Relaxed structures from a DFT study of SiMe3(NHSiMe3) adsorbed on amorphous SiO2 with 4.1 Si-CH3 per nm²

They can include metastable forms and reference structures, such as a clean host or a free molecule. Learned potentials proposed many of the starting structures, and made any amorphous part.

A slab (C12H43NO54Si31), relaxed in r2SCAN+rVV10 with the first 34 atoms held:
141
Lattice="12.0481 0 0 -0.1842 12.0409 0 0 0 35" pbc="T T F"
H 6.495 8.504 5
H 1.397 2.37 5.221
H 5.891 4.253 5.189
H 11.44 11.547 5.236
O 0.269 11.591 5.618
O 0.771 2.226 5.933
O 8.161 3.645 6.092
H 10.633 4.226 6.212
Si 6.606 3.958 6.436
Si 6.571 8.685 6.449
Si 0.771 0.764 6.654
O 7.192 10.182 6.744
H 2.94 4.14 6.884
Si 9.444 3.98 7.027
O 5.941 2.668 7.147
O 7.549 7.546 7.092
O 5.076 8.57 7.086
O 2.237 0.405 7.21
O 6.488 5.182 7.481
O 9.145 0.083 7.704
O 11.695 0.874 7.784
O 9.067 5.368 7.81
O 3.884 10.753 7.875
O 9.703 2.679 7.951
Si 7.654 6.183 7.968
Si 7.948 10.878 8
Si 3.326 0.06 8.346
Si 10.2 1.178 8.301
Si 4.285 9.267 8.312
O 8.806 9.659 8.647
O 2.967 8.441 8.835
O 6.863 11.426 9.101
O 5.329 9.28 9.562
O 2.308 11.819 9.685
Si 2.992 4.304 8.336
O 2.978 5.897 8.488
O 4.469 1.165 8.659
Si 5.356 2.52 8.668
O 4.363 3.745 8.984
O 1.773 3.622 9.166
O 7.327 6.455 9.526
Si 2.844 7.033 9.599
O 6.508 2.63 9.823
O 10.333 1.088 9.901
Si 9.226 9.481 10.202
O 1.418 6.83 10.348
O 10.712 10.029 10.428
O 11.705 3.27 10.588
O 4.143 7.032 10.586
Si 1.276 3.339 10.685
O 9.04 7.972 10.716
Si 7.11 11.456 10.709
O 9.015 3.142 10.838
Si 10.438 2.33 10.939
Si 4.98 8.399 10.916
O 7.929 0.841 11.048
Si 7.568 2.405 11.034
Si 7.701 7.086 10.962
Si 2.026 0.322 11.129
O 8.211 10.358 11.091
O 1.973 1.955 11.212
O 0.339 11.855 11.343
O 6.422 7.96 11.513
O 1.653 4.6 11.67
Si 11.477 10.593 11.731
O 5.891 11.232 11.748
Si 1.168 6.157 11.81
O 3.974 9.257 11.85
O 8.056 5.986 12.069
O 0.374 9.354 12.165
O 2.791 11.67 12.252
O 10.739 1.758 12.408
O 11.718 6.204 12.446
O 7.049 2.695 12.552
O 1.957 7.191 12.811
Si 3.382 10.312 12.932
O 10.436 11.163 12.852
H 8.879 3.47 13.317
H 10.378 4.308 13.253
Si 1.173 8.55 13.321
Si 6.004 11.184 13.407
Si 10.326 0.618 13.486
Si 8.551 5.867 13.629
H 7.092 9.059 13.669
H 8.315 10.315 13.673
O 8.753 0.895 13.794
C 9.435 4.255 13.798
Si 7.377 1.778 13.904
H 3.89 3.069 13.923
O 2.275 9.582 13.87
O 4.565 10.669 13.946
O 6.21 0.661 13.959
H 2.225 2.517 14.044
Si 11.31 6.668 13.998
O 9.719 6.98 13.981
C 7.318 10.066 14.023
H 2.622 4.207 14.363
H 6.24 5.564 14.428
O 0.051 8.062 14.372
C 2.966 3.179 14.501
H 6.778 7.228 14.613
C 7.09 6.187 14.715
H 0.339 0.669 14.803
H 9.645 3.984 14.831
H -0.068 4.421 14.874
C 11.323 0.799 15.016
H 7.31 10.059 15.115
C 11.918 5.442 15.248
H 7.155 3.776 15.373
H 4.474 0.952 15.482
H 11.186 1.788 15.458
C 7.295 2.707 15.49
H 0.871 5.75 15.559
H 11.042 0.05 15.759
H 7.31 6.016 15.771
H 6.454 2.315 16.067
H 8.206 2.546 16.069
H 11.288 5.441 16.141
Si 3.253 2.776 16.303
N 4.074 1.255 16.364
H 5.228 10.372 16.409
H 5.15 4.389 16.54
H 2.237 10.597 16.807
H 1.012 1.855 16.884
C 4.235 4.166 17.091
H 3.64 5.083 17.127
H 6.354 11.551 17.101
H 1.076 3.599 17.167
C 1.64 2.667 17.251
C 5.435 10.989 17.285
Si 4.179 0.086 17.637
C 2.435 11.099 17.759
H 1.566 11.717 17.996
H 4.518 3.916 18.116
H 5.616 10.317 18.128
H 1.817 2.493 18.315
H 2.516 10.329 18.532
H 5.417 1.516 19.242
C 4.47 0.972 19.261
H 3.681 1.689 19.495
H 4.513 0.256 20.085

A slab (C12H43NO54Si31), relaxed in r2SCAN+rVV10 with the first 34 atoms held:
141
Lattice="12.0481 0 0 -0.1842 12.0409 0 0 0 35" pbc="T T F"
H 6.495 8.504 5
H 1.397 2.37 5.221
H 5.891 4.253 5.189
H 11.44 11.547 5.236
O 0.269 11.591 5.618
O 0.771 2.226 5.933
O 8.161 3.645 6.092
H 10.633 4.226 6.212
Si 6.606 3.958 6.436
Si 6.571 8.685 6.449
Si 0.771 0.764 6.654
O 7.192 10.182 6.744
H 2.94 4.14 6.884
Si 9.444 3.98 7.027
O 5.941 2.668 7.147
O 7.549 7.546 7.092
O 5.076 8.57 7.086
O 2.237 0.405 7.21
O 6.488 5.182 7.481
O 9.145 0.083 7.704
O 11.695 0.874 7.784
O 9.067 5.368 7.81
O 3.884 10.753 7.875
O 9.703 2.679 7.951
Si 7.654 6.183 7.968
Si 7.948 10.878 8
Si 3.326 0.06 8.346
Si 10.2 1.178 8.301
Si 4.285 9.267 8.312
O 8.806 9.659 8.647
O 2.967 8.441 8.835
O 6.863 11.426 9.101
O 5.329 9.28 9.562
O 2.308 11.819 9.685
Si 2.996 4.304 8.336
O 2.989 5.899 8.478
O 4.469 1.164 8.658
Si 5.356 2.517 8.665
O 4.367 3.744 8.985
O 1.78 3.629 9.175
O 7.333 6.451 9.528
Si 2.848 7.03 9.593
O 6.517 2.619 9.808
O 10.34 1.091 9.901
Si 9.223 9.484 10.204
O 1.421 6.816 10.338
O 10.701 10.048 10.443
O 11.712 3.275 10.592
O 4.146 7.028 10.581
Si 1.284 3.341 10.693
O 9.046 7.972 10.713
Si 7.109 11.458 10.709
O 9.018 3.143 10.825
Si 10.443 2.335 10.937
Si 4.983 8.394 10.914
Si 7.574 2.403 11.02
Si 7.709 7.085 10.963
Si 2.027 0.32 11.132
O 7.94 0.839 11.054
O 8.197 10.349 11.093
O 1.977 1.954 11.217
O 0.341 11.855 11.362
O 6.425 7.956 11.509
O 1.664 4.598 11.685
O 5.885 11.246 11.742
Si 1.176 6.159 11.809
Si 11.455 10.611 11.755
O 3.979 9.25 11.85
O 8.069 5.996 12.078
O 0.329 9.363 12.208
O 2.8 11.663 12.245
O 10.736 1.772 12.411
O 11.728 6.206 12.445
O 7.035 2.707 12.526
O 1.96 7.209 12.795
Si 3.387 10.306 12.931
O 10.404 11.198 12.861
H 10.384 4.321 13.16
H 8.902 3.459 13.285
Si 1.167 8.552 13.332
Si 6.004 11.185 13.399
Si 10.31 0.655 13.507
Si 8.572 5.854 13.633
H 7.138 9.074 13.574
C 9.47 4.246 13.749
H 8.326 10.354 13.733
O 8.748 0.974 13.842
Si 7.343 1.818 13.896
O 2.273 9.587 13.867
O 4.572 10.662 13.942
O 6.215 0.66 13.96
Si 11.335 6.644 14.008
O 9.743 6.958 14.007
C 7.317 10.059 14.006
H 2.957 1.274 14.426
O 0.075 8.034 14.4
H 6.285 5.497 14.455
H 6.781 7.179 14.628
C 7.117 6.145 14.733
H 0.32 0.627 14.829
H 9.738 3.956 14.763
H -0.066 4.377 14.827
C 11.31 0.8 15.036
H 3.657 2.774 15.027
H 7.251 9.972 15.093
C 2.916 1.999 15.245
H 1.934 2.477 15.223
C -0.08 5.392 15.219
C 7.109 2.792 15.434
H 6.114 3.241 15.425
H 11.209 1.786 15.494
H 0.944 5.668 15.481
H 7.835 3.576 15.618
H 10.993 0.054 15.768
H 7.351 5.979 15.786
H 5.204 0.541 15.866
H 11.385 5.396 16.143
H 7.127 2.093 16.273
H 5.217 9.432 16.349
H 1.743 11.177 16.456
H 7.619 11.703 16.552
N 4.841 0.514 16.814
Si 3.253 1.193 16.901
C 1.79 11.913 17.263
H 0.977 0.298 17.395
C 5.04 9.651 17.405
H 3.979 9.467 17.591
C 7.331 11.664 17.607
Si 5.481 11.424 17.824
H 5.613 8.937 18.003
H 7.843 0.557 18.069
H 3.891 3.278 18.087
H 7.896 10.85 18.069
C 3.151 2.491 18.246
H 2.038 11.374 18.181
H 2.162 2.958 18.265
H 3.33 2.063 19.235
C 5.024 11.75 19.607
H 3.953 11.633 19.785
H 5.49 0.719 19.913
H 5.54 11.045 20.265

A slab (C12H43NO54Si31), relaxed in r2SCAN+rVV10 with the first 34 atoms held:
141
Lattice="12.0481 0 0 -0.1842 12.0409 0 0 0 35" pbc="T T F"
H 6.495 8.504 5
H 1.397 2.37 5.221
H 5.891 4.253 5.189
H 11.44 11.547 5.236
O 0.269 11.591 5.618
O 0.771 2.226 5.933
O 8.161 3.645 6.092
H 10.633 4.226 6.212
Si 6.606 3.958 6.436
Si 6.571 8.685 6.449
Si 0.771 0.764 6.654
O 7.192 10.182 6.744
H 2.94 4.14 6.884
Si 9.444 3.98 7.027
O 5.941 2.668 7.147
O 7.549 7.546 7.092
O 5.076 8.57 7.086
O 2.237 0.405 7.21
O 6.488 5.182 7.481
O 9.145 0.083 7.704
O 11.695 0.874 7.784
O 9.067 5.368 7.81
O 3.884 10.753 7.875
O 9.703 2.679 7.951
Si 7.654 6.183 7.968
Si 7.948 10.878 8
Si 3.326 0.06 8.346
Si 10.2 1.178 8.301
Si 4.285 9.267 8.312
O 8.806 9.659 8.647
O 2.967 8.441 8.835
O 6.863 11.426 9.101
O 5.329 9.28 9.562
O 2.308 11.819 9.685
Si 2.994 4.305 8.336
O 2.983 5.898 8.487
O 4.469 1.165 8.659
Si 5.356 2.519 8.667
O 4.364 3.745 8.984
O 1.776 3.626 9.17
O 7.328 6.456 9.526
Si 2.848 7.033 9.599
O 6.511 2.627 9.818
O 10.334 1.082 9.9
Si 9.225 9.481 10.202
O 1.422 6.828 10.347
O 10.71 10.031 10.428
O 11.708 3.266 10.588
O 4.145 7.033 10.587
Si 1.278 3.341 10.688
O 9.041 7.971 10.718
Si 7.109 11.456 10.71
O 9.02 3.14 10.822
Si 10.44 2.326 10.935
Si 4.982 8.4 10.918
Si 7.574 2.407 11.026
Si 7.702 7.086 10.964
Si 2.024 0.323 11.129
O 7.927 0.841 11.055
O 8.209 10.358 11.091
O 1.976 1.957 11.217
O 0.335 11.861 11.342
O 6.424 7.962 11.514
O 1.648 4.6 11.678
Si 11.472 10.598 11.731
O 5.89 11.231 11.748
Si 1.168 6.161 11.811
O 3.976 9.257 11.854
O 8.054 5.982 12.067
O 0.374 9.363 12.164
O 2.788 11.668 12.25
O 10.736 1.752 12.405
O 11.715 6.218 12.438
O 7.062 2.712 12.542
O 1.954 7.196 12.813
Si 3.38 10.313 12.933
O 10.426 11.165 12.85
H 10.411 4.332 13.124
H 8.954 3.431 13.291
Si 1.169 8.555 13.32
Si 5.999 11.194 13.409
Si 10.322 0.62 13.49
Si 8.569 5.829 13.617
C 9.507 4.242 13.728
H 7.063 9.062 13.737
H 8.304 10.301 13.665
O 8.755 0.918 13.818
O 6.204 0.677 13.946
Si 7.371 1.793 13.894
O 2.273 9.582 13.871
O 4.561 10.678 13.947
Si 11.31 6.671 13.994
O 9.714 6.962 13.987
C 7.31 10.08 14.042
H 2.417 2.808 14.084
H 4.096 3.321 14.073
H 6.292 5.409 14.439
O 0.041 8.071 14.366
H 2.837 4.469 14.514
C 3.149 3.426 14.612
H 6.753 7.097 14.646
H 9.8 3.977 14.742
C 7.113 6.069 14.728
H 0.346 0.694 14.791
H 0.003 4.437 14.842
C 11.329 0.794 15.014
H 7.322 10.118 15.133
C 11.94 5.447 15.235
H 11.167 1.77 15.475
C 7.21 2.732 15.461
H 6.258 3.261 15.468
H 4.54 1.097 15.555
H 0.874 5.786 15.571
H 11.071 0.025 15.745
H 8 3.442 15.679
H 7.354 5.886 15.776
H 11.296 5.401 16.116
H 7.162 1.999 16.271
N 4.08 1.356 16.421
Si 3.314 2.906 16.402
H 5.18 10.442 16.392
H 2.182 10.688 16.591
H 0.987 2.078 16.735
H 5.247 4.434 16.94
C 1.638 2.798 17.232
H 1.139 3.77 17.226
H 6.273 11.554 17.233
C 5.331 11.005 17.314
C 4.261 4.217 17.356
H 3.697 5.154 17.367
Si 4.073 0.112 17.625
C 2.307 11.152 17.573
H 1.433 11.782 17.759
H 5.436 10.284 18.129
H 1.733 2.492 18.276
H 2.307 10.355 18.322
H 4.405 3.908 18.395
C 4.256 0.887 19.32
H 5.204 1.424 19.405
H 3.455 1.593 19.551
H 4.239 0.117 20.095

A slab (C12H43NO54Si31), relaxed in r2SCAN+rVV10 with the first 34 atoms held:
141
Lattice="12.0481 0 0 -0.1842 12.0409 0 0 0 35" pbc="T T F"
H 6.495 8.504 5
H 1.397 2.37 5.221
H 5.891 4.253 5.189
H 11.44 11.547 5.236
O 0.269 11.591 5.618
O 0.771 2.226 5.933
O 8.161 3.645 6.092
H 10.633 4.226 6.212
Si 6.606 3.958 6.436
Si 6.571 8.685 6.449
Si 0.771 0.764 6.654
O 7.192 10.182 6.744
H 2.94 4.14 6.884
Si 9.444 3.98 7.027
O 5.941 2.668 7.147
O 7.549 7.546 7.092
O 5.076 8.57 7.086
O 2.237 0.405 7.21
O 6.488 5.182 7.481
O 9.145 0.083 7.704
O 11.695 0.874 7.784
O 9.067 5.368 7.81
O 3.884 10.753 7.875
O 9.703 2.679 7.951
Si 7.654 6.183 7.968
Si 7.948 10.878 8
Si 3.326 0.06 8.346
Si 10.2 1.178 8.301
Si 4.285 9.267 8.312
O 8.806 9.659 8.647
O 2.967 8.441 8.835
O 6.863 11.426 9.101
O 5.329 9.28 9.562
O 2.308 11.819 9.685
Si 2.997 4.306 8.335
O 2.993 5.9 8.476
O 4.469 1.164 8.658
Si 5.356 2.517 8.666
O 4.365 3.743 8.986
O 1.776 3.634 9.17
O 7.334 6.451 9.528
Si 2.849 7.03 9.592
O 6.514 2.618 9.813
O 10.338 1.089 9.901
Si 9.222 9.486 10.204
O 1.42 6.815 10.334
O 10.698 10.056 10.443
O 11.708 3.277 10.587
O 4.146 7.028 10.581
Si 1.279 3.345 10.687
O 9.048 7.973 10.712
Si 7.105 11.454 10.711
O 9.015 3.141 10.822
Si 10.44 2.336 10.935
Si 4.985 8.393 10.913
Si 7.572 2.402 11.025
Si 7.711 7.084 10.964
Si 2.023 0.325 11.127
O 7.932 0.836 11.061
O 8.195 10.348 11.095
O 1.972 1.958 11.21
O 0.34 11.857 11.363
O 6.426 7.952 11.51
O 1.662 4.599 11.681
O 5.884 11.231 11.748
Si 1.177 6.161 11.806
O 3.978 9.251 11.848
Si 11.451 10.615 11.756
O 8.077 5.994 12.076
O 0.322 9.361 12.202
O 2.802 11.675 12.238
O 10.735 1.773 12.408
O 11.731 6.205 12.449
O 7.044 2.71 12.533
O 1.961 7.216 12.786
Si 3.381 10.315 12.916
O 10.408 11.201 12.869
H 10.405 4.31 13.17
H 8.919 3.45 13.286
Si 1.166 8.555 13.325
Si 6.002 11.184 13.408
Si 10.319 0.661 13.511
Si 8.584 5.844 13.63
H 7.126 9.066 13.585
C 9.484 4.239 13.75
H 8.312 10.342 13.802
O 8.759 0.978 13.858
Si 7.346 1.812 13.9
O 2.266 9.599 13.855
O 4.559 10.667 13.941
O 6.221 0.658 13.951
Si 11.341 6.645 14.013
O 9.748 6.954 14.008
C 7.293 10.045 14.036
H 6.288 5.496 14.429
O 0.081 8.037 14.399
H 6.809 7.165 14.647
C 7.129 6.124 14.728
H 0.355 0.707 14.796
H 9.742 3.954 14.768
H -0.057 4.382 14.851
C 11.342 0.826 15.028
H 4.387 7.619 15.035
H 7.182 9.948 15.119
C -0.072 5.402 15.23
C 7.102 2.781 15.441
H 6.092 3.199 15.437
H 11.202 1.801 15.497
H 0.952 5.682 15.488
H 7.805 3.586 15.619
H 11.074 0.058 15.757
H 7.351 5.932 15.778
H 2.788 7.539 15.77
C 3.849 7.348 15.947
H 4.495 0.905 16.011
H 4.218 10.152 16.017
H 3.974 6.273 16.099
H 11.395 5.416 16.155
H 7.156 2.081 16.277
H 7.157 11.786 16.586
N 4.447 9.989 16.992
C 4.321 0.842 17.089
H 6.878 7.956 17.226
H 3.243 0.77 17.251
Si 4.422 8.321 17.439
H 4.668 1.775 17.538
C 6.869 11.627 17.628
Si 5.013 11.399 17.812
C 6.126 7.768 17.996
H 7.406 10.743 17.984
H 7.412 0.443 18.207
H 6.146 6.702 18.237
H 2.223 8.326 18.582
C 3.229 7.99 18.843
H 6.435 8.309 18.896
H 3.179 6.92 19.064
C 4.65 11.245 19.641
H 3.523 8.5 19.762
H 3.581 11.118 19.827
H 5.171 10.395 20.09
H 5.164 0.101 20.171
